Relaxed structures from a DFT study of the reaction Si2H6(g) → SiH3* + SiH3* (dissociative adsorption; the two halves go to neighbouring atoms of two dimers in one row) at whichever two nearby dimer atoms give the lowest path (bare Ge and bare Ge) on clean Si(001)-2×1, with its top two layers of Ge

They can include metastable forms and reference structures, such as a clean host or a free molecule. Learned potentials proposed many of the starting structures, and made any amorphous part.

A slab (Ge32H38Si82), relaxed in r2SCAN+rVV10 with the first 64 atoms held:
152
Lattice="15.3748 0 0 0 15.3748 0 0 0 27.5" pbc="T T F"
H 1.922 0.789 6
H 5.766 0.789 6
H 9.609 0.789 6
H 13.453 0.789 6
H 1.922 3.055 6
H 5.766 3.055 6
H 9.609 3.055 6
H 13.453 3.055 6
H 1.922 4.633 6
H 5.766 4.633 6
H 9.609 4.633 6
H 13.453 4.633 6
H 1.922 6.899 6
H 5.766 6.899 6
H 9.609 6.899 6
H 13.453 6.899 6
H 1.922 8.476 6
H 5.766 8.476 6
H 9.609 8.476 6
H 13.453 8.476 6
H 1.922 10.742 6
H 5.766 10.742 6
H 9.609 10.742 6
H 13.453 10.742 6
H 1.922 12.32 6
H 5.766 12.32 6
H 9.609 12.32 6
H 13.453 12.32 6
H 1.922 14.586 6
H 5.766 14.586 6
H 9.609 14.586 6
H 13.453 14.586 6
Si 1.922 1.922 6.968
Si 5.766 1.922 6.968
Si 9.609 1.922 6.968
Si 13.453 1.922 6.968
Si 1.922 5.766 6.968
Si 5.766 5.766 6.968
Si 9.609 5.766 6.968
Si 13.453 5.766 6.968
Si 1.922 9.609 6.968
Si 5.766 9.609 6.968
Si 9.609 9.609 6.968
Si 13.453 9.609 6.968
Si 1.922 13.453 6.968
Si 5.766 13.453 6.968
Si 9.609 13.453 6.968
Si 13.453 13.453 6.968
Si 0 1.922 8.327
Si 3.844 1.922 8.327
Si 7.687 1.922 8.327
Si 11.531 1.922 8.327
Si 0 5.766 8.327
Si 3.844 5.766 8.327
Si 7.687 5.766 8.327
Si 11.531 5.766 8.327
Si 0 9.609 8.327
Si 3.844 9.609 8.327
Si 7.687 9.609 8.327
Si 11.531 9.609 8.327
Si 0 13.453 8.327
Si 3.844 13.453 8.327
Si 7.687 13.453 8.327
Si 11.531 13.453 8.327
Si 3.881 -0.001 9.689
Si 7.672 0 9.683
Si 11.57 0 9.687
Si 15.363 0.001 9.68
Si 3.856 3.844 9.682
Si 7.647 3.844 9.689
Si 11.544 3.844 9.682
Si 15.337 3.844 9.689
Si 3.88 7.687 9.688
Si 7.672 7.687 9.681
Si 11.57 7.686 9.685
Si 15.361 7.685 9.678
Si 3.858 11.531 9.68
Si 7.649 11.532 9.688
Si 11.546 11.532 9.679
Si 15.338 11.532 9.686
Si 9.622 0 10.978
Si 1.911 3.843 10.983
Si 9.597 3.846 10.98
Si 1.928 7.684 10.977
Si 9.621 7.686 10.974
Si 1.912 11.53 10.976
Si 9.601 11.534 10.975
Si 1.931 15.373 10.981
Si 5.785 -0.001 11.113
Si 13.476 0.002 11.105
Si 5.743 3.844 11.112
Si 13.432 3.843 11.109
Si 5.785 7.688 11.11
Si 13.475 7.683 11.103
Si 5.745 11.532 11.11
Si 13.433 11.531 11.104
Si 1.924 1.92 12.313
Si 9.612 1.922 12.307
Si 1.921 5.766 12.314
Si 9.607 5.769 12.31
Si 1.924 9.605 12.299
Si 9.617 9.61 12.298
Si 1.93 13.451 12.307
Si 9.613 13.453 12.31
Si 5.763 1.922 12.496
Si 13.457 1.921 12.491
Si 5.763 5.767 12.497
Si 13.453 5.765 12.492
Si 5.763 9.61 12.493
Si 13.462 9.605 12.481
Si 5.763 13.451 12.5
Si 13.465 13.455 12.485
Ge 11.482 1.791 13.841
Ge 0.054 2.051 13.848
Ge 7.742 2.057 13.84
Ge 0.05 5.628 13.848
Ge 7.738 5.633 13.848
Ge 11.479 5.905 13.843
Ge 3.775 9.478 13.823
Ge 11.489 9.466 13.83
Ge 7.75 9.742 13.823
Ge 0.055 9.751 13.834
Ge 0.06 13.304 13.839
Ge 7.742 13.321 13.846
Ge 3.779 13.585 13.84
Ge 11.492 13.599 13.836
Ge 3.792 1.786 13.853
Ge 3.791 5.902 13.853
Ge 8.663 0.002 14.68
Ge 2.87 3.844 14.688
Ge 10.561 3.847 14.679
Ge 0.963 7.691 14.672
Ge 8.658 7.69 14.686
Ge 10.596 11.531 14.661
Ge 0.971 15.365 14.677
Ge 2.913 11.527 14.778
Ge 11.031 0.004 15.531
Ge 0.502 3.84 15.536
Ge 8.196 3.841 15.53
Ge 3.327 7.705 15.52
Ge 11.032 7.694 15.533
Ge 0.483 11.525 15.544
Ge 8.237 11.521 15.501
Ge 3.334 15.364 15.532
H 6.375 8.991 16.606
H 3.622 11.29 16.589
H 5.547 12.718 16.813
Si 4.805 11.636 17.499
Si 6.005 9.662 17.878
H 5.146 8.758 18.684
H 7.226 9.998 18.652
H 4.169 12.164 18.732

A slab (Ge32H38Si82), relaxed in r2SCAN+rVV10 with the first 64 atoms held:
152
Lattice="15.3748 0 0 0 15.3748 0 0 0 27.5" pbc="T T F"
H 1.922 0.789 6
H 5.766 0.789 6
H 9.609 0.789 6
H 13.453 0.789 6
H 1.922 3.055 6
H 5.766 3.055 6
H 9.609 3.055 6
H 13.453 3.055 6
H 1.922 4.633 6
H 5.766 4.633 6
H 9.609 4.633 6
H 13.453 4.633 6
H 1.922 6.899 6
H 5.766 6.899 6
H 9.609 6.899 6
H 13.453 6.899 6
H 1.922 8.476 6
H 5.766 8.476 6
H 9.609 8.476 6
H 13.453 8.476 6
H 1.922 10.742 6
H 5.766 10.742 6
H 9.609 10.742 6
H 13.453 10.742 6
H 1.922 12.32 6
H 5.766 12.32 6
H 9.609 12.32 6
H 13.453 12.32 6
H 1.922 14.586 6
H 5.766 14.586 6
H 9.609 14.586 6
H 13.453 14.586 6
Si 1.922 1.922 6.968
Si 5.766 1.922 6.968
Si 9.609 1.922 6.968
Si 13.453 1.922 6.968
Si 1.922 5.766 6.968
Si 5.766 5.766 6.968
Si 9.609 5.766 6.968
Si 13.453 5.766 6.968
Si 1.922 9.609 6.968
Si 5.766 9.609 6.968
Si 9.609 9.609 6.968
Si 13.453 9.609 6.968
Si 1.922 13.453 6.968
Si 5.766 13.453 6.968
Si 9.609 13.453 6.968
Si 13.453 13.453 6.968
Si 0 1.922 8.327
Si 3.844 1.922 8.327
Si 7.687 1.922 8.327
Si 11.531 1.922 8.327
Si 0 5.766 8.327
Si 3.844 5.766 8.327
Si 7.687 5.766 8.327
Si 11.531 5.766 8.327
Si 0 9.609 8.327
Si 3.844 9.609 8.327
Si 7.687 9.609 8.327
Si 11.531 9.609 8.327
Si 0 13.453 8.327
Si 3.844 13.453 8.327
Si 7.687 13.453 8.327
Si 11.531 13.453 8.327
Si 3.882 0 9.686
Si 7.675 0 9.681
Si 11.569 0 9.688
Si 15.36 0 9.681
Si 3.856 3.844 9.681
Si 7.65 3.844 9.688
Si 11.545 3.842 9.68
Si 15.335 3.844 9.688
Si 3.882 7.687 9.687
Si 7.675 7.688 9.68
Si 11.571 7.687 9.686
Si 15.361 7.688 9.682
Si 3.858 11.531 9.681
Si 7.652 11.531 9.689
Si 11.548 11.533 9.679
Si 15.336 11.53 9.689
Si 1.933 0 10.977
Si 9.621 0 10.981
Si 1.909 3.844 10.978
Si 9.601 3.842 10.977
Si 1.934 7.688 10.978
Si 9.622 7.69 10.976
Si 1.911 11.531 10.979
Si 9.606 11.533 10.976
Si 5.786 0.002 11.106
Si 13.473 -0.001 11.108
Si 5.744 3.844 11.107
Si 13.43 3.843 11.108
Si 5.786 7.688 11.107
Si 13.473 7.688 11.108
Si 5.745 11.53 11.107
Si 13.431 11.529 11.111
Si 1.921 1.922 12.307
Si 9.608 1.923 12.313
Si 1.919 5.766 12.308
Si 9.605 5.765 12.299
Si 1.924 9.609 12.311
Si 9.611 9.615 12.302
Si 1.921 13.454 12.308
Si 9.611 13.451 12.309
Si 5.765 1.923 12.491
Si 13.449 1.92 12.492
Si 5.764 5.766 12.49
Si 13.444 5.766 12.49
Si 5.769 9.609 12.492
Si 13.445 9.606 12.494
Si 5.762 13.455 12.486
Si 13.451 13.453 12.493
Ge 3.791 1.786 13.842
Ge 11.477 1.789 13.849
Ge 0.05 2.052 13.84
Ge 7.735 2.06 13.848
Ge 0.045 5.626 13.84
Ge 7.749 5.627 13.819
Ge 3.79 5.897 13.841
Ge 11.469 5.908 13.838
Ge 3.797 9.472 13.847
Ge 0.05 9.741 13.84
Ge 7.757 9.745 13.817
Ge 0.051 13.314 13.843
Ge 7.734 13.326 13.835
Ge 3.791 13.588 13.841
Ge 11.479 13.587 13.847
Ge 11.472 9.462 13.85
Ge 8.654 0.004 14.682
Ge 2.871 3.842 14.68
Ge 10.555 3.848 14.675
Ge 0.962 7.682 14.678
Ge 2.878 11.53 14.68
Ge 10.564 11.528 14.677
Ge 0.969 15.371 14.68
Ge 8.594 7.684 14.769
Ge 3.337 -0.001 15.531
Ge 11.021 -0.001 15.534
Ge 0.503 3.84 15.528
Ge 8.187 3.858 15.524
Ge 3.33 7.682 15.527
Ge 11.02 7.677 15.548
Ge 0.511 11.526 15.53
Ge 8.193 11.535 15.505
H 7.628 7.538 16.458
H 6.034 9.291 16.889
Si 7.02 8.416 17.562
H 9.891 9.793 17.742
H 6.327 7.424 18.422
Si 8.764 9.526 18.666
H 8.248 10.798 19.229
H 9.235 8.651 19.769

A slab (Ge32H38Si82), relaxed in r2SCAN+rVV10 with the first 64 atoms held:
152
Lattice="15.3748 0 0 0 15.3748 0 0 0 27.5" pbc="T T F"
H 1.922 0.789 6
H 5.766 0.789 6
H 9.609 0.789 6
H 13.453 0.789 6
H 1.922 3.055 6
H 5.766 3.055 6
H 9.609 3.055 6
H 13.453 3.055 6
H 1.922 4.633 6
H 5.766 4.633 6
H 9.609 4.633 6
H 13.453 4.633 6
H 1.922 6.899 6
H 5.766 6.899 6
H 9.609 6.899 6
H 13.453 6.899 6
H 1.922 8.476 6
H 5.766 8.476 6
H 9.609 8.476 6
H 13.453 8.476 6
H 1.922 10.742 6
H 5.766 10.742 6
H 9.609 10.742 6
H 13.453 10.742 6
H 1.922 12.32 6
H 5.766 12.32 6
H 9.609 12.32 6
H 13.453 12.32 6
H 1.922 14.586 6
H 5.766 14.586 6
H 9.609 14.586 6
H 13.453 14.586 6
Si 1.922 1.922 6.968
Si 5.766 1.922 6.968
Si 9.609 1.922 6.968
Si 13.453 1.922 6.968
Si 1.922 5.766 6.968
Si 5.766 5.766 6.968
Si 9.609 5.766 6.968
Si 13.453 5.766 6.968
Si 1.922 9.609 6.968
Si 5.766 9.609 6.968
Si 9.609 9.609 6.968
Si 13.453 9.609 6.968
Si 1.922 13.453 6.968
Si 5.766 13.453 6.968
Si 9.609 13.453 6.968
Si 13.453 13.453 6.968
Si 0 1.922 8.327
Si 3.844 1.922 8.327
Si 7.687 1.922 8.327
Si 11.531 1.922 8.327
Si 0 5.766 8.327
Si 3.844 5.766 8.327
Si 7.687 5.766 8.327
Si 11.531 5.766 8.327
Si 0 9.609 8.327
Si 3.844 9.609 8.327
Si 7.687 9.609 8.327
Si 11.531 9.609 8.327
Si 0 13.453 8.327
Si 3.844 13.453 8.327
Si 7.687 13.453 8.327
Si 11.531 13.453 8.327
Si 3.882 0.001 9.686
Si 7.675 0 9.682
Si 11.57 0 9.687
Si 15.361 0 9.681
Si 3.857 3.843 9.681
Si 7.65 3.843 9.687
Si 11.546 3.841 9.678
Si 15.336 3.843 9.687
Si 3.883 7.688 9.687
Si 7.675 7.689 9.681
Si 11.57 7.688 9.687
Si 15.361 7.688 9.682
Si 3.857 11.531 9.682
Si 7.651 11.53 9.689
Si 11.546 11.532 9.68
Si 15.335 11.53 9.689
Si 1.933 0 10.977
Si 9.622 0.002 10.98
Si 1.909 3.844 10.978
Si 9.602 3.84 10.973
Si 1.934 7.688 10.978
Si 9.622 7.693 10.977
Si 1.91 11.53 10.979
Si 9.602 11.53 10.978
Si 5.786 0.003 11.106
Si 13.473 -0.001 11.108
Si 5.744 3.844 11.106
Si 13.431 3.842 11.106
Si 5.787 7.689 11.108
Si 13.473 7.687 11.108
Si 5.745 11.53 11.108
Si 13.43 11.528 11.11
Si 1.92 1.922 12.307
Si 9.608 1.924 12.313
Si 1.92 5.766 12.308
Si 9.608 5.763 12.291
Si 1.921 9.609 12.31
Si 9.605 9.615 12.312
Si 1.92 13.453 12.307
Si 9.61 13.452 12.306
Si 5.765 1.924 12.491
Si 13.449 1.92 12.491
Si 5.765 5.766 12.489
Si 13.448 5.763 12.488
Si 5.768 9.61 12.495
Si 13.443 9.606 12.496
Si 5.761 13.456 12.486
Si 13.45 13.451 12.492
Ge 3.791 1.788 13.841
Ge 11.479 1.784 13.849
Ge 0.049 2.053 13.84
Ge 7.735 2.062 13.848
Ge 0.048 5.627 13.84
Ge 7.755 5.625 13.808
Ge 3.793 5.9 13.841
Ge 11.47 5.899 13.828
Ge 3.794 9.475 13.844
Ge 0.048 9.741 13.841
Ge 7.75 9.748 13.836
Ge 0.049 13.314 13.842
Ge 7.734 13.327 13.832
Ge 3.79 13.59 13.841
Ge 11.477 13.583 13.844
Ge 11.471 9.458 13.854
Ge 8.655 0.004 14.68
Ge 2.87 3.844 14.677
Ge 10.556 3.843 14.672
Ge 0.964 7.683 14.68
Ge 2.874 11.532 14.679
Ge 10.561 11.525 14.68
Ge 0.968 15.372 14.678
Ge 8.6 7.679 14.763
Ge 3.336 0.001 15.53
Ge 0.502 3.841 15.529
Ge 8.19 3.863 15.52
Ge 3.334 7.686 15.527
Ge 11.024 7.664 15.538
Ge 0.506 11.528 15.529
Ge 8.188 11.547 15.517
Ge 11.022 15.369 15.532
H 7.63 7.42 16.446
H 6.176 9.239 17.058
Si 7.177 8.303 17.616
H 9.961 9.889 17.607
H 6.52 7.328 18.523
Si 9.049 9.295 18.611
H 9.768 8.249 19.379
H 8.565 10.347 19.54

A slab (Ge32H40Si82), relaxed in r2SCAN+rVV10 with the first 64 atoms held:
154
Lattice="15.3748 0 0 0 15.3748 0 0 0 27.5" pbc="T T F"
H 1.922 0.789 6
H 5.766 0.789 6
H 9.609 0.789 6
H 13.453 0.789 6
H 1.922 3.055 6
H 5.766 3.055 6
H 9.609 3.055 6
H 13.453 3.055 6
H 1.922 4.633 6
H 5.766 4.633 6
H 9.609 4.633 6
H 13.453 4.633 6
H 1.922 6.899 6
H 5.766 6.899 6
H 9.609 6.899 6
H 13.453 6.899 6
H 1.922 8.476 6
H 5.766 8.476 6
H 9.609 8.476 6
H 13.453 8.476 6
H 1.922 10.742 6
H 5.766 10.742 6
H 9.609 10.742 6
H 13.453 10.742 6
H 1.922 12.32 6
H 5.766 12.32 6
H 9.609 12.32 6
H 13.453 12.32 6
H 1.922 14.586 6
H 5.766 14.586 6
H 9.609 14.586 6
H 13.453 14.586 6
Si 1.922 1.922 6.968
Si 5.766 1.922 6.968
Si 9.609 1.922 6.968
Si 13.453 1.922 6.968
Si 1.922 5.766 6.968
Si 5.766 5.766 6.968
Si 9.609 5.766 6.968
Si 13.453 5.766 6.968
Si 1.922 9.609 6.968
Si 5.766 9.609 6.968
Si 9.609 9.609 6.968
Si 13.453 9.609 6.968
Si 1.922 13.453 6.968
Si 5.766 13.453 6.968
Si 9.609 13.453 6.968
Si 13.453 13.453 6.968
Si 0 1.922 8.327
Si 3.844 1.922 8.327
Si 7.687 1.922 8.327
Si 11.531 1.922 8.327
Si 0 5.766 8.327
Si 3.844 5.766 8.327
Si 7.687 5.766 8.327
Si 11.531 5.766 8.327
Si 0 9.609 8.327
Si 3.844 9.609 8.327
Si 7.687 9.609 8.327
Si 11.531 9.609 8.327
Si 0 13.453 8.327
Si 3.844 13.453 8.327
Si 7.687 13.453 8.327
Si 11.531 13.453 8.327
Si 3.877 0.001 9.684
Si 7.675 0.003 9.679
Si 11.57 0.003 9.687
Si 15.356 0 9.685
Si 3.862 3.844 9.684
Si 7.651 3.842 9.688
Si 11.544 3.84 9.68
Si 15.339 3.843 9.687
Si 3.881 7.687 9.688
Si 7.667 7.687 9.678
Si 11.565 7.687 9.684
Si 15.358 7.688 9.686
Si 3.858 11.53 9.683
Si 7.654 11.531 9.684
Si 11.552 11.531 9.678
Si 15.336 11.531 9.69
Si 1.931 0 10.979
Si 9.621 0.008 10.974
Si 1.913 3.844 10.979
Si 9.601 3.839 10.979
Si 1.933 7.688 10.982
Si 9.614 7.692 10.968
Si 1.911 11.53 10.981
Si 9.606 11.53 10.968
Si 5.783 0.007 11.099
Si 5.75 3.848 11.115
Si 13.433 3.838 11.104
Si 5.783 7.684 11.111
Si 13.464 7.691 11.11
Si 5.752 11.527 11.105
Si 13.434 11.534 11.115
Si 13.468 15.369 11.118
Si 1.921 1.922 12.307
Si 9.609 1.921 12.324
Si 1.923 5.765 12.313
Si 9.579 5.766 12.281
Si 1.922 9.61 12.314
Si 9.611 9.611 12.285
Si 1.921 13.453 12.311
Si 9.65 13.458 12.276
Si 5.766 1.921 12.494
Si 13.45 1.921 12.498
Si 5.781 5.765 12.506
Si 13.462 5.762 12.483
Si 5.765 9.611 12.494
Si 13.448 9.607 12.501
Si 5.752 13.458 12.473
Si 13.436 13.452 12.512
Ge 3.791 1.791 13.841
Ge 0.053 2.053 13.843
Ge 0.052 5.625 13.848
Ge 7.776 5.673 13.831
Ge 11.459 5.787 13.785
Ge 3.799 5.905 13.844
Ge 3.794 9.476 13.849
Ge 7.772 9.602 13.791
Ge 11.44 9.606 13.804
Ge 0.051 9.744 13.847
Ge 0.049 13.314 13.844
Ge 7.76 13.417 13.758
Ge 11.443 13.548 13.842
Ge 3.792 13.594 13.844
Ge 11.482 1.772 13.866
Ge 7.733 2.058 13.862
Ge 8.707 0.034 14.718
Ge 2.878 3.85 14.682
Ge 10.496 3.79 14.712
Ge 0.968 7.685 14.68
Ge 2.881 11.535 14.686
Ge 0.97 15.369 14.681
Ge 8.306 7.655 15.126
Ge 10.789 7.686 15.126
Ge 8.384 11.524 15.136
Ge 10.866 11.561 15.096
Ge 3.339 0.006 15.533
Ge 0.509 3.837 15.535
Ge 8.13 3.872 15.526
Ge 3.334 7.687 15.534
Ge 0.511 11.532 15.536
Ge 11.077 15.341 15.538
H 11.407 7.658 16.532
H 11.426 11.533 16.528
H 5.902 11.721 17.136
Si 7.292 7.695 17.281
H 6.328 8.824 17.334
Si 7.377 11.86 17.257
H 6.557 6.427 17.513
H 7.697 13.25 17.677
H 7.882 10.917 18.285
H 8.306 7.878 18.351

A slab (Ge32H38Si82), relaxed in r2SCAN+rVV10 with the first 64 atoms held:
152
Lattice="15.3748 0 0 0 15.3748 0 0 0 27.5" pbc="T T F"
H 1.922 0.789 6
H 5.766 0.789 6
H 9.609 0.789 6
H 13.453 0.789 6
H 1.922 3.055 6
H 5.766 3.055 6
H 9.609 3.055 6
H 13.453 3.055 6
H 1.922 4.633 6
H 5.766 4.633 6
H 9.609 4.633 6
H 13.453 4.633 6
H 1.922 6.899 6
H 5.766 6.899 6
H 9.609 6.899 6
H 13.453 6.899 6
H 1.922 8.476 6
H 5.766 8.476 6
H 9.609 8.476 6
H 13.453 8.476 6
H 1.922 10.742 6
H 5.766 10.742 6
H 9.609 10.742 6
H 13.453 10.742 6
H 1.922 12.32 6
H 5.766 12.32 6
H 9.609 12.32 6
H 13.453 12.32 6
H 1.922 14.586 6
H 5.766 14.586 6
H 9.609 14.586 6
H 13.453 14.586 6
Si 1.922 1.922 6.968
Si 5.766 1.922 6.968
Si 9.609 1.922 6.968
Si 13.453 1.922 6.968
Si 1.922 5.766 6.968
Si 5.766 5.766 6.968
Si 9.609 5.766 6.968
Si 13.453 5.766 6.968
Si 1.922 9.609 6.968
Si 5.766 9.609 6.968
Si 9.609 9.609 6.968
Si 13.453 9.609 6.968
Si 1.922 13.453 6.968
Si 5.766 13.453 6.968
Si 9.609 13.453 6.968
Si 13.453 13.453 6.968
Si 0 1.922 8.327
Si 3.844 1.922 8.327
Si 7.687 1.922 8.327
Si 11.531 1.922 8.327
Si 0 5.766 8.327
Si 3.844 5.766 8.327
Si 7.687 5.766 8.327
Si 11.531 5.766 8.327
Si 0 9.609 8.327
Si 3.844 9.609 8.327
Si 7.687 9.609 8.327
Si 11.531 9.609 8.327
Si 0 13.453 8.327
Si 3.844 13.453 8.327
Si 7.687 13.453 8.327
Si 11.531 13.453 8.327
Si 3.874 0.002 9.681
Si 7.67 0 9.677
Si 11.571 0.002 9.683
Si 15.361 0.002 9.678
Si 3.859 3.845 9.685
Si 7.651 3.843 9.691
Si 11.541 3.839 9.682
Si 15.333 3.844 9.69
Si 3.884 7.686 9.686
Si 7.677 7.691 9.688
Si 11.573 7.688 9.685
Si 15.366 7.686 9.681
Si 3.859 11.53 9.682
Si 7.652 11.53 9.687
Si 11.549 11.531 9.678
Si 15.336 11.53 9.688
Si 1.93 0.002 10.978
Si 9.62 0.013 10.969
Si 1.908 3.846 10.979
Si 9.599 3.849 10.986
Si 1.938 7.685 10.981
Si 9.633 7.685 10.983
Si 1.912 11.528 10.979
Si 9.605 11.517 10.975
Si 5.775 0.011 11.095
Si 13.475 0.009 11.102
Si 13.426 3.846 11.109
Si 5.747 3.856 11.115
Si 5.782 7.679 11.111
Si 13.478 7.675 11.103
Si 5.749 11.521 11.108
Si 13.43 11.525 11.109
Si 1.916 1.923 12.307
Si 9.605 1.92 12.319
Si 1.92 5.765 12.316
Si 9.591 5.766 12.309
Si 1.92 9.608 12.311
Si 9.597 9.613 12.319
Si 1.918 13.453 12.304
Si 9.616 13.453 12.273
Si 5.756 1.925 12.488
Si 13.444 1.924 12.495
Si 5.788 5.769 12.517
Si 13.429 5.761 12.499
Si 5.753 9.601 12.496
Si 13.448 9.594 12.485
Si 5.727 13.461 12.462
Si 13.464 13.46 12.475
Ge 3.784 1.793 13.841
Ge 0.045 2.06 13.843
Ge 0.037 5.623 13.838
Ge 7.781 5.712 13.841
Ge 3.798 5.906 13.847
Ge 11.451 5.918 13.845
Ge 11.485 9.371 13.845
Ge 7.744 9.531 13.81
Ge 0.045 9.736 13.836
Ge 0.051 13.318 13.839
Ge 7.721 13.447 13.762
Ge 3.78 13.59 13.847
Ge 11.485 13.623 13.81
Ge 11.472 1.806 13.858
Ge 7.719 2.096 13.85
Ge 3.787 9.464 13.854
Ge 10.758 11.501 14.63
Ge 0.965 0.004 14.676
Ge 8.673 0.069 14.705
Ge 2.873 3.853 14.681
Ge 10.525 3.862 14.676
Ge 0.955 7.678 14.676
Ge 2.868 11.525 14.677
Ge 8.32 11.511 15.087
Ge 8.409 7.646 15.176
Ge 3.332 0.007 15.532
Ge 11.044 0 15.54
Ge 0.503 3.844 15.533
Ge 8.162 3.893 15.512
Ge 3.316 7.681 15.541
Ge 0.496 11.526 15.525
Ge 10.957 7.654 15.571
Si 7.118 7.689 17.184
H 6.281 8.921 17.218
H 6.217 6.51 17.253
Si 7.737 11.81 17.364
H 6.258 11.864 17.483
H 8.313 13.109 17.8
H 8.274 10.719 18.212
H 7.991 7.692 18.387

A slab (Ge32H38Si82), relaxed in r2SCAN+rVV10 with the first 64 atoms held:
152
Lattice="15.3748 0 0 0 15.3748 0 0 0 27.5" pbc="T T F"
H 1.922 0.789 6
H 5.766 0.789 6
H 9.609 0.789 6
H 13.453 0.789 6
H 1.922 3.055 6
H 5.766 3.055 6
H 9.609 3.055 6
H 13.453 3.055 6
H 1.922 4.633 6
H 5.766 4.633 6
H 9.609 4.633 6
H 13.453 4.633 6
H 1.922 6.899 6
H 5.766 6.899 6
H 9.609 6.899 6
H 13.453 6.899 6
H 1.922 8.476 6
H 5.766 8.476 6
H 9.609 8.476 6
H 13.453 8.476 6
H 1.922 10.742 6
H 5.766 10.742 6
H 9.609 10.742 6
H 13.453 10.742 6
H 1.922 12.32 6
H 5.766 12.32 6
H 9.609 12.32 6
H 13.453 12.32 6
H 1.922 14.586 6
H 5.766 14.586 6
H 9.609 14.586 6
H 13.453 14.586 6
Si 1.922 1.922 6.968
Si 5.766 1.922 6.968
Si 9.609 1.922 6.968
Si 13.453 1.922 6.968
Si 1.922 5.766 6.968
Si 5.766 5.766 6.968
Si 9.609 5.766 6.968
Si 13.453 5.766 6.968
Si 1.922 9.609 6.968
Si 5.766 9.609 6.968
Si 9.609 9.609 6.968
Si 13.453 9.609 6.968
Si 1.922 13.453 6.968
Si 5.766 13.453 6.968
Si 9.609 13.453 6.968
Si 13.453 13.453 6.968
Si 0 1.922 8.327
Si 3.844 1.922 8.327
Si 7.687 1.922 8.327
Si 11.531 1.922 8.327
Si 0 5.766 8.327
Si 3.844 5.766 8.327
Si 7.687 5.766 8.327
Si 11.531 5.766 8.327
Si 0 9.609 8.327
Si 3.844 9.609 8.327
Si 7.687 9.609 8.327
Si 11.531 9.609 8.327
Si 0 13.453 8.327
Si 3.844 13.453 8.327
Si 7.687 13.453 8.327
Si 11.531 13.453 8.327
Si 3.876 0.002 9.683
Si 7.673 0.002 9.677
Si 11.569 0.002 9.686
Si 15.358 0 9.683
Si 3.86 3.843 9.682
Si 7.649 3.842 9.686
Si 11.543 3.841 9.679
Si 15.34 3.843 9.685
Si 3.881 7.686 9.687
Si 7.672 7.688 9.682
Si 11.564 7.688 9.687
Si 15.36 7.688 9.683
Si 3.859 11.531 9.682
Si 7.66 11.53 9.69
Si 11.551 11.53 9.681
Si 15.337 11.532 9.689
Si 1.931 -0.001 10.979
Si 9.619 0.003 10.972
Si 1.912 3.844 10.978
Si 9.599 3.84 10.976
Si 1.933 7.687 10.98
Si 9.619 7.692 10.983
Si 1.912 11.532 10.98
Si 9.612 11.52 10.985
Si 5.78 0.009 11.095
Si 5.747 3.847 11.111
Si 13.434 3.838 11.101
Si 5.782 7.683 11.11
Si 13.467 7.691 11.107
Si 5.751 11.529 11.104
Si 13.435 11.536 11.114
Si 13.47 15.373 11.112
Si 1.921 1.922 12.307
Si 9.608 1.919 12.314
Si 1.922 5.765 12.31
Si 9.572 5.764 12.289
Si 1.922 9.609 12.311
Si 9.596 9.604 12.32
Si 1.923 13.453 12.311
Si 9.645 13.454 12.283
Si 5.764 1.921 12.491
Si 13.451 1.923 12.493
Si 5.776 5.762 12.503
Si 13.464 5.762 12.477
Si 5.755 9.611 12.492
Si 13.456 9.608 12.496
Si 5.747 13.462 12.469
Si 13.441 13.457 12.506
Ge 3.791 1.79 13.842
Ge 0.052 2.053 13.842
Ge 0.051 5.624 13.845
Ge 7.765 5.665 13.829
Ge 11.469 5.809 13.786
Ge 3.795 5.903 13.842
Ge 3.789 9.475 13.847
Ge 7.744 9.601 13.81
Ge 11.467 9.61 13.821
Ge 0.053 9.746 13.845
Ge 0.05 13.315 13.843
Ge 7.749 13.424 13.76
Ge 3.793 13.593 13.847
Ge 11.455 13.572 13.838
Ge 11.479 1.785 13.851
Ge 7.733 2.064 13.853
Ge 8.708 0.041 14.708
Ge 2.874 3.848 14.68
Ge 10.507 3.809 14.694
Ge 0.965 7.684 14.678
Ge 2.878 11.534 14.685
Ge 0.971 15.37 14.68
Ge 8.28 7.648 15.128
Ge 8.373 11.53 15.137
Ge 10.871 11.577 15.092
Ge 10.791 7.692 15.157
Ge 3.34 0.005 15.534
Ge 0.506 3.838 15.534
Ge 8.143 3.87 15.524
Ge 3.331 7.686 15.532
Ge 0.507 11.532 15.535
Ge 11.077 15.363 15.53
H 5.874 11.718 17.118
Si 7.248 7.674 17.275
H 6.264 8.787 17.318
Si 7.349 11.86 17.251
H 6.532 6.393 17.501
H 7.661 13.25 17.68
H 7.845 10.911 18.278
H 8.247 7.873 18.355
